Relaxed crystal structures

LiBAs (P-3m1), relaxed in r2SCAN:
{"group": "P-3m1", "cell": {"a": 3.47, "c": 7.996}, "sites": [["B", "2c", 0, 0, 0.1072], ["As", "2d", "1/3", "2/3", 0.2016], ["Li", "2d", "1/3", "2/3", 0.6146]]}

LiGaAs (P-3m1), relaxed in r2SCAN:
{"group": "P-3m1", "cell": {"a": 4.018, "c": 8.334}, "sites": [["Ga", "2c", 0, 0, 0.146], ["As", "2d", "1/3", "2/3", 0.2711], ["Li", "2d", "1/3", "2/3", 0.5968]]}

LiAlSiAs2 (R3m), relaxed in r2SCAN:
{"group": "R3m", "cell": {"a": 3.803, "c": 25.019}, "sites": [["Li", "3a", 0, 0, 0], ["As", "3a", 0, 0, 0.7279], ["Al", "3a", 0, 0, 0.4345], ["Si", "3a", 0, 0, 0.5331], ["As", "3a", 0, 0, 0.2431]]}

Li3Be3As2P (P4/nmm), relaxed in r2SCAN:
{"group": "P4/nmm", "origin": 2, "cell": {"a": 3.697, "c": 18.381}, "sites": [["Be", "2a", 0.75, 0.25, 0], ["Be", "4f", 0.75, 0.25, 0.3308], ["P", "2c", 0.25, 0.25, 0.9303], ["As", "2c", 0.25, 0.25, 0.2556], ["As", "2c", 0.25, 0.25, 0.5938], ["Li", "2c", 0.25, 0.25, 0.7889], ["Li", "2c", 0.25, 0.25, 0.1128], ["Li", "2c", 0.25, 0.25, 0.4493]]}

Li3Be3As2P (Cmcm), relaxed in r2SCAN:
{"group": "Cmcm", "cell": {"a": 11.138, "b": 6.43, "c": 7.604}, "sites": [["Li", "4a", 0, 0, 0], ["Li", "8e", 0.3341, 0, 0], ["P", "4c", 0, 0.3337, 0.25], ["As", "8g", 0.3335, 0.3333, 0.25], ["Be", "4c", 0, 0.6581, 0.25], ["Be", "8g", 0.3377, 0.6711, 0.25]]}

Li3Be3As2P (Cmme), relaxed in r2SCAN:
{"group": "Cmme", "cell": {"a": 5.229, "b": 15.684, "c": 6.129}, "sites": [["Li", "4g", 0, 0.25, 0.3592], ["Li", "8m", 0, 0.0856, 0.6535], ["Be", "4a", 0.25, 0, 0], ["Be", "8j", 0.25, 0.1704, 0], ["As", "8m", 0, 0.0847, 0.2245], ["P", "4g", 0, 0.25, 0.7883]]}
